Relaxed crystal structures

TaSeS2 (P21/m), relaxed in r2SCAN+D4:
{"group": "P2_1/m", "cell": {"a": 5.092, "b": 3.392, "c": 9.022, "beta": 97.76}, "sites": [["Ta", "2e", 0.2934, 0.25, 0.6811], ["Se", "2e", 0.7611, 0.25, 0.5462], ["S", "2e", 0.4251, 0.25, 0.1726], ["S", "2e", 0.9177, 0.25, 0.172]]}

AlTa9Se19 (Cm), relaxed in r2SCAN+D4:
{"group": "Cm", "cell": {"a": 17.982, "b": 10.389, "c": 9.777, "beta": 97.4}, "sites": [["Al", "2a", 0, 0, 0], ["Ta", "2a", 0.0893, 0, 0.6719], ["Ta", "2a", 0.4209, 0, 0.6732], ["Ta", "2a", 0.747, 0, 0.6771], ["Ta", "4b", 0.0918, 0.346, 0.6772], ["Ta", "4b", 0.2544, 0.1674, 0.6739], ["Ta", "4b", 0.4185, 0.3302, 0.6709], ["Se", "2a", 0.0227, 0, 0.2246], ["Se", "2a", 0.1871, 0, 0.5016], ["Se", "2a", 0.2109, 0, 0.8456], ["Se", "2a", 0.5193, 0, 0.5015], ["Se", "2a", 0.5424, 0, 0.8508], ["Se", "2a", 0.8511, 0, 0.5082], ["Se", "2a", 0.8776, 0, 0.8468], ["Se", "4b", 0.0213, 0.1712, 0.5122], ["Se", "4b", 0.0434, 0.1664, 0.8462], ["Se", "4b", 0.1868, 0.3326, 0.5021], ["Se", "4b", 0.2118, 0.331, 0.8508], ["Se", "4b", 0.3526, 0.1649, 0.5002], ["Se", "4b", 0.3772, 0.1655, 0.8454]]}

Ta52SiSe26 (P4), relaxed in r2SCAN+D4:
{"group": "P4", "cell": {"a": 12.138, "c": 10.84}, "sites": [["Se", "1a", 0, 0, 0.8389], ["Si", "1a", 0, 0, 0.6392], ["Se", "4d", 0.2296, 0.8464, 0.6748], ["Se", "4d", 0.385, 0.0771, 0.6797], ["Se", "4d", 0.461, 0.6922, 0.6829], ["Ta", "1b", 0.5, 0.5, 0.5686], ["Ta", "4d", 0.7297, 0.347, 0.5674], ["Ta", "4d", 0.8836, 0.5767, 0.5671], ["Ta", "4d", 0.9611, 0.1949, 0.5575], ["Ta", "1a", 0, 0, 0.4004], ["Ta", "4d", 0.2312, 0.8455, 0.4117], ["Ta", "4d", 0.3852, 0.0769, 0.4155], ["Ta", "4d", 0.4615, 0.6922, 0.4167], ["Ta", "1b", 0.5, 0.5, 0.2753], ["Ta", "4d", 0.7302, 0.3467, 0.2736], ["Ta", "4d", 0.884, 0.577, 0.2737], ["Ta", "4d", 0.9614, 0.1935, 0.2683], ["Ta", "1a", 0, 0, 0.1108], ["Ta", "4d", 0.2304, 0.8459, 0.1198], ["Ta", "4d", 0.3853, 0.0777, 0.1252], ["Ta", "4d", 0.461, 0.6923, 0.1241], ["Se", "1b", 0.5, 0.5, 0.0111], ["Se", "4d", 0.7304, 0.347, 0.0087], ["Se", "4d", 0.8842, 0.5773, 0.0096], ["Se", "4d", 0.9604, 0.1978, 0.0088]]}

Ta16SiSe8 (P4mm), relaxed in r2SCAN+D4:
{"group": "P4mm", "cell": {"a": 6.718, "c": 11.835}, "sites": [["Se", "1a", 0, 0, 0.846], ["Si", "1a", 0, 0, 0.6602], ["Se", "2c", 0.5, 0, 0.6684], ["Se", "1b", 0.5, 0.5, 0.6728], ["Ta", "4d", 0.2492, 0.2492, 0.5673], ["Ta", "1a", 0, 0, 0.4267], ["Ta", "2c", 0.5, 0, 0.4282], ["Ta", "1b", 0.5, 0.5, 0.4307], ["Ta", "4d", 0.2499, 0.2499, 0.2978], ["Ta", "1a", 0, 0, 0.1572], ["Ta", "2c", 0.5, 0, 0.1603], ["Ta", "1b", 0.5, 0.5, 0.164], ["Se", "4d", 0.2508, 0.2508, 0.0563]]}

AlTa52Se27 (I4), relaxed in r2SCAN+D4:
{"group": "I4", "cell": {"a": 12.153, "c": 26.566}, "sites": [["Se", "2a", 0, 0, 0.422], ["Al", "2a", 0, 0, 0.3403], ["Se", "2a", 0, 0, 0.7875], ["Se", "8c", 0.7307, 0.3473, 0.2856], ["Se", "8c", 0.8841, 0.5773, 0.2851], ["Se", "8c", 0.9613, 0.1947, 0.2841], ["Ta", "2a", 0, 0, 0.2399], ["Ta", "8c", 0.231, 0.8453, 0.2384], ["Ta", "8c", 0.3875, 0.0776, 0.2377], ["Ta", "8c", 0.4611, 0.6911, 0.2404], ["Ta", "2a", 0, 0, 0.6793], ["Ta", "8c", 0.7307, 0.3463, 0.1782], ["Ta", "8c", 0.8844, 0.5771, 0.1777], ["Ta", "8c", 0.9617, 0.1928, 0.1773], ["Ta", "2a", 0, 0, 0.1201], ["Ta", "8c", 0.2308, 0.8464, 0.12], ["Ta", "8c", 0.3851, 0.0773, 0.1199], ["Ta", "8c", 0.4615, 0.6919, 0.1213], ["Ta", "2a", 0, 0, 0.5602], ["Ta", "8c", 0.7308, 0.3455, 0.0597], ["Ta", "8c", 0.8851, 0.5771, 0.059], ["Ta", "8c", 0.9615, 0.1921, 0.0587], ["Se", "2a", 0, 0, 0.0125], ["Se", "8c", 0.2308, 0.8465, 0.0125], ["Se", "8c", 0.385, 0.0771, 0.0126], ["Se", "8c", 0.4614, 0.6935, 0.0146]]}

GeTa52Se27 (I4), relaxed in r2SCAN+D4:
{"group": "I4", "cell": {"a": 12.165, "c": 26.866}, "sites": [["Se", "2a", 0, 0, 0.422], ["Ge", "2a", 0, 0, 0.3419], ["Se", "2a", 0, 0, 0.7882], ["Se", "8c", 0.7303, 0.3479, 0.2863], ["Se", "8c", 0.8833, 0.5773, 0.2854], ["Se", "8c", 0.9605, 0.1993, 0.2836], ["Ta", "2a", 0, 0, 0.2426], ["Ta", "8c", 0.2317, 0.8445, 0.2394], ["Ta", "8c", 0.3887, 0.0781, 0.2381], ["Ta", "8c", 0.4608, 0.6908, 0.2417], ["Ta", "2a", 0, 0, 0.6812], ["Ta", "8c", 0.7309, 0.3462, 0.1799], ["Ta", "8c", 0.8843, 0.5775, 0.1792], ["Ta", "8c", 0.9622, 0.1915, 0.1792], ["Ta", "2a", 0, 0, 0.1223], ["Ta", "8c", 0.2306, 0.8465, 0.1224], ["Ta", "8c", 0.3852, 0.0774, 0.1221], ["Ta", "8c", 0.4613, 0.6922, 0.1239], ["Ta", "2a", 0, 0, 0.5654], ["Ta", "8c", 0.7318, 0.3452, 0.0631], ["Ta", "8c", 0.8856, 0.5773, 0.0619], ["Ta", "8c", 0.9618, 0.1923, 0.0617], ["Se", "2a", 0, 0, 0.016], ["Se", "8c", 0.2308, 0.8463, 0.0161], ["Se", "8c", 0.3852, 0.0772, 0.0161], ["Se", "8c", 0.4613, 0.6934, 0.0188]]}

GaTa52Se27 (I4), relaxed in r2SCAN+D4:
{"group": "I4", "cell": {"a": 12.156, "c": 26.819}, "sites": [["Se", "2a", 0, 0, 0.4234], ["Ga", "2a", 0, 0, 0.3421], ["Se", "2a", 0, 0, 0.7851], ["Se", "8c", 0.7305, 0.3473, 0.2836], ["Se", "8c", 0.8839, 0.5771, 0.2831], ["Se", "8c", 0.9609, 0.1971, 0.2822], ["Ta", "2a", 0, 0, 0.2416], ["Ta", "8c", 0.2309, 0.8454, 0.2372], ["Ta", "8c", 0.3874, 0.0775, 0.2362], ["Ta", "8c", 0.4611, 0.6912, 0.2387], ["Ta", "2a", 0, 0, 0.6782], ["Ta", "8c", 0.7308, 0.3463, 0.1772], ["Ta", "8c", 0.8844, 0.5773, 0.1767], ["Ta", "8c", 0.9619, 0.192, 0.1769], ["Ta", "2a", 0, 0, 0.1201], ["Ta", "8c", 0.2306, 0.8465, 0.1199], ["Ta", "8c", 0.3851, 0.0773, 0.1196], ["Ta", "8c", 0.4614, 0.692, 0.1208], ["Ta", "2a", 0, 0, 0.5602], ["Ta", "8c", 0.7309, 0.3458, 0.0599], ["Ta", "8c", 0.8851, 0.577, 0.0593], ["Ta", "8c", 0.9615, 0.1925, 0.0593], ["Se", "2a", 0, 0, 0.0138], ["Se", "8c", 0.2309, 0.8464, 0.0135], ["Se", "8c", 0.3851, 0.0771, 0.0134], ["Se", "8c", 0.4613, 0.6934, 0.0152]]}

GaTa52Se27 (P1), relaxed in r2SCAN+D4:
{"group": "P1", "cell": {"a": 12.165, "b": 12.167, "c": 11.275, "alpha": 87.82, "beta": 77.97, "gamma": 89.89}, "sites": [["Ga", "1a", 0.894, 0.1432, 0.8522], ["Se", "1a", 0.0694, 0.0255, 0.8513], ["Se", "1a", -0.0824, -0.0198, 0.672], ["Se", "1a", 0.1546, 0.8276, 0.6751], ["Se", "1a", 0.3841, 0.678, 0.6793], ["Se", "1a", 0.6154, 0.5247, 0.6805], ["Se", "1a", 0.8466, 0.3731, 0.6827], ["Se", "1a", 0.0818, 0.2256, 0.6737], ["Se", "1a", 0.3132, 0.0644, 0.6759], ["Se", "1a", 0.5365, 0.9083, 0.6795], ["Se", "1a", 0.7669, 0.754, 0.6803], ["Se", "1a", -0.0002, 0.6012, 0.68], ["Se", "1a", 0.2327, 0.4484, 0.6772], ["Se", "1a", 0.4641, 0.2945, 0.6772], ["Se", "1a", 0.6914, 0.1392, 0.6799], ["Ta", "1a", 0.4462, 0.4904, 0.5668], ["Ta", "1a", 0.6783, 0.3354, 0.5692], ["Ta", "1a", 0.9047, 0.1828, 0.5786], ["Ta", "1a", 0.1337, 0.0284, 0.5805], ["Ta", "1a", 0.3665, 0.8742, 0.568], ["Ta", "1a", 0.5966, 0.7202, 0.57], ["Ta", "1a", 0.8289, 0.5675, 0.5695], ["Ta", "1a", 0.0601, 0.4159, 0.5667], ["Ta", "1a", 0.2941, 0.2605, 0.5643], ["Ta", "1a", 0.5237, 0.1055, 0.5639], ["Ta", "1a", 0.749, 0.9506, 0.5654], ["Ta", "1a", -0.0177, 0.7951, 0.5648], ["Ta", "1a", 0.2146, 0.6422, 0.5643], ["Ta", "1a", -0.0268, -0.0042, 0.4203], ["Ta", "1a", 0.203, 0.8427, 0.4192], ["Ta", "1a", 0.4343, 0.6876, 0.4197], ["Ta", "1a", 0.665, 0.5336, 0.4215], ["Ta", "1a", 0.8959, 0.3798, 0.423], ["Ta", "1a", 0.1274, 0.225, 0.4212], ["Ta", "1a", 0.3569, 0.0719, 0.4203], ["Ta", "1a", 0.5873, 0.9179, 0.4203], ["Ta", "1a", 0.8187, 0.7639, 0.421], ["Ta", "1a", 0.0504, 0.6109, 0.4199], ["Ta", "1a", 0.2823, 0.457, 0.4182], ["Ta", "1a", 0.5131, 0.303, 0.4186], ["Ta", "1a", 0.7428, 0.1492, 0.4201], ["Ta", "1a", 0.5008, 0.4999, 0.2806], ["Ta", "1a", 0.7316, 0.3461, 0.2823], ["Ta", "1a", 0.9615, 0.1916, 0.285], ["Ta", "1a", 0.1912, 0.0385, 0.2818], ["Ta", "1a", 0.4216, 0.8846, 0.2817], ["Ta", "1a", 0.6527, 0.7304, 0.283], ["Ta", "1a", 0.884, 0.5775, 0.2834], ["Ta", "1a", 0.1157, 0.4234, 0.2825], ["Ta", "1a", 0.3474, 0.2695, 0.2804], ["Ta", "1a", 0.5776, 0.1161, 0.2802], ["Ta", "1a", 0.8077, 0.9624, 0.2825], ["Ta", "1a", 0.0383, 0.8089, 0.2805], ["Ta", "1a", 0.2696, 0.6538, 0.2798], ["Ta", "1a", 0.03, 0.0049, 0.1229], ["Ta", "1a", 0.2587, 0.8506, 0.1319], ["Ta", "1a", 0.4885, 0.6973, 0.1329], ["Ta", "1a", 0.7195, 0.5447, 0.1363], ["Ta", "1a", 0.9513, 0.3923, 0.1399], ["Ta", "1a", 0.1859, 0.2374, 0.1382], ["Ta", "1a", 0.4145, 0.0822, 0.1357], ["Ta", "1a", 0.6393, 0.9273, 0.137], ["Ta", "1a", 0.8732, 0.7719, 0.1372], ["Ta", "1a", 0.1067, 0.619, 0.1343], ["Ta", "1a", 0.3385, 0.4672, 0.1311], ["Ta", "1a", 0.5697, 0.3132, 0.1308], ["Ta", "1a", 0.7989, 0.1596, 0.1265], ["Se", "1a", 0.5511, 0.5094, 0.0208], ["Se", "1a", 0.7819, 0.3573, 0.0232], ["Se", "1a", 1.013, 0.2089, 0.0337], ["Se", "1a", 0.2462, 0.0482, 0.0263], ["Se", "1a", 0.4717, 0.8929, 0.0217], ["Se", "1a", 0.7018, 0.7392, 0.0239], ["Se", "1a", 0.9345, 0.5861, 0.0245], ["Se", "1a", 0.1672, 0.4331, 0.023], ["Se", "1a", 0.399, 0.2793, 0.021], ["Se", "1a", 0.6264, 0.1239, 0.0211], ["Se", "1a", 0.849, 0.9646, 0.0308], ["Se", "1a", 0.0884, 0.8114, 0.0239], ["Se", "1a", 0.3198, 0.6621, 0.0195]]}
